Relaxed surfaces of Al4Sb3As (P-43m)

Miller indices refer to the conventional cell with roughly a = 6.1 Å. A slab's termination, or an adsorbate's site, needn't be the most stable one. Unless it was free, the lattice is the bulk crystal's, which may come from another functional.

A (110) slab (12 Al, 3 As and 9 Sb atoms), relaxed in r2SCAN+rVV10 with the first 8 atoms held:
24
Lattice="5.9662 0 0 0 8.4376 0 0 0 24.9098" pbc="T T F"
As 0 0 11.359
Al 4.533 2.027 11.359
Sb 0 4.219 11.359
Al 4.533 6.411 11.359
Al 1.433 0 13.385
Sb 2.983 2.109 13.468
Sb 2.983 6.328 13.468
Al 1.433 4.219 13.551
Sb 0.262 0 6.739
As 0.165 4.219 6.981
Al 4.956 2.168 7.525
Al 4.956 6.27 7.525
Al 1.415 4.219 9.105
Al 1.326 0 9.208
Sb 2.956 2.083 9.213
Sb 2.956 6.355 9.213
Sb 5.937 0 15.597
As 5.922 4.219 15.56
Al 4.458 2.204 15.717
Al 4.458 6.233 15.717
Al 2.009 0 17.24
Al 1.785 4.219 17.175
Sb 3.171 2.186 18.067
Sb 3.171 6.252 18.067

A (100) slab (24 Al, 6 As and 18 Sb atoms), relaxed in r2SCAN+rVV10:
48
Lattice="5.9662 0 0 0 11.9325 0 0 0 32.1787" pbc="T T F"
Sb 2.637 11.273 6.821
Sb 0.638 9.159 6.868
Al 4.686 10.328 8.438
Al 1.646 7.373 8.658
Al 1.732 0.83 8.752
Al 3.658 5.546 8.908
Sb 2.963 3.013 9.699
As 5.896 6.034 9.974
Sb 3.13 8.973 10.134
As 5.842 11.898 10.053
Al 1.354 4.467 11.33
Al 4.465 1.541 11.396
Al 1.437 10.512 11.466
Al 4.609 7.423 11.607
Sb 2.973 0.067 13.022
Sb 5.938 2.998 13.02
Sb 2.941 5.9 12.983
Sb 0.076 8.983 13.129
Al 1.401 1.451 14.619
Al 4.507 4.537 14.622
Al 1.481 7.368 14.637
Al 4.54 10.55 14.615
As 0.005 0.014 16.104
Sb 2.949 2.991 16.098
As 5.961 5.98 16.075
Sb 3.017 8.957 16.081
Al 4.485 1.402 17.542
Al 1.426 4.583 17.564
Al 4.566 7.417 17.559
Al 1.459 10.503 17.557
Sb 5.89 3.017 19.05
Sb 2.993 6.033 19.157
Sb 0.028 8.964 19.158
Sb 3.026 11.866 19.196
Al 1.357 1.457 20.572
Al 4.529 4.545 20.713
Al 1.501 7.508 20.782
Al 4.612 10.433 20.849
Sb 2.836 3.007 22.045
As 0.124 5.932 22.126
As 0.07 0.068 22.205
Sb 3.004 8.98 22.48
Al 2.309 11.512 23.271
Al 4.234 6.796 23.427
Al 4.32 1.407 23.521
Al 1.28 4.361 23.741
Sb 5.328 3.193 25.311
Sb 3.33 5.306 25.358

A (110) slab (20 Al, 5 As and 15 Sb atoms), relaxed in r2SCAN+rVV10 with the first 16 atoms held:
40
Lattice="5.9662 0 0 0 8.4376 0 0 0 33.3473" pbc="T T F"
Al 1.433 0 13.385
Sb 2.983 2.109 13.468
Sb 2.983 6.328 13.468
Al 1.433 4.219 13.551
Sb 0 0 15.578
Al 4.533 2.192 15.578
As 0 4.219 15.578
Al 4.533 6.245 15.578
Al 1.433 4.219 17.604
Sb 2.983 2.109 17.687
Sb 2.983 6.328 17.687
Al 1.433 0 17.77
As 0 0 19.796
Al 4.533 2.027 19.796
Sb 0 4.219 19.796
Al 4.533 6.411 19.796
Sb 0.27 0 6.689
As 0.179 4.219 6.922
Al 4.969 2.17 7.48
Al 4.969 6.268 7.48
Al 1.431 4.219 9.046
Al 1.343 0 9.154
Sb 2.971 2.082 9.17
Sb 2.971 6.355 9.17
As 0.019 0 11.304
Al 4.53 2.022 11.326
Sb 0.034 4.219 11.309
Al 4.53 6.415 11.326
Al 1.419 0 21.843
Sb 3.028 2.095 21.99
Al 1.46 4.219 21.986
Sb 3.028 6.343 21.99
As 5.958 4.219 24.014
Sb 0.004 0 24.085
Al 4.498 2.208 24.232
Al 4.498 6.229 24.232
Al 1.814 4.219 25.642
Al 2.053 0 25.719
Sb 3.192 2.194 26.571
Sb 3.192 6.243 26.571
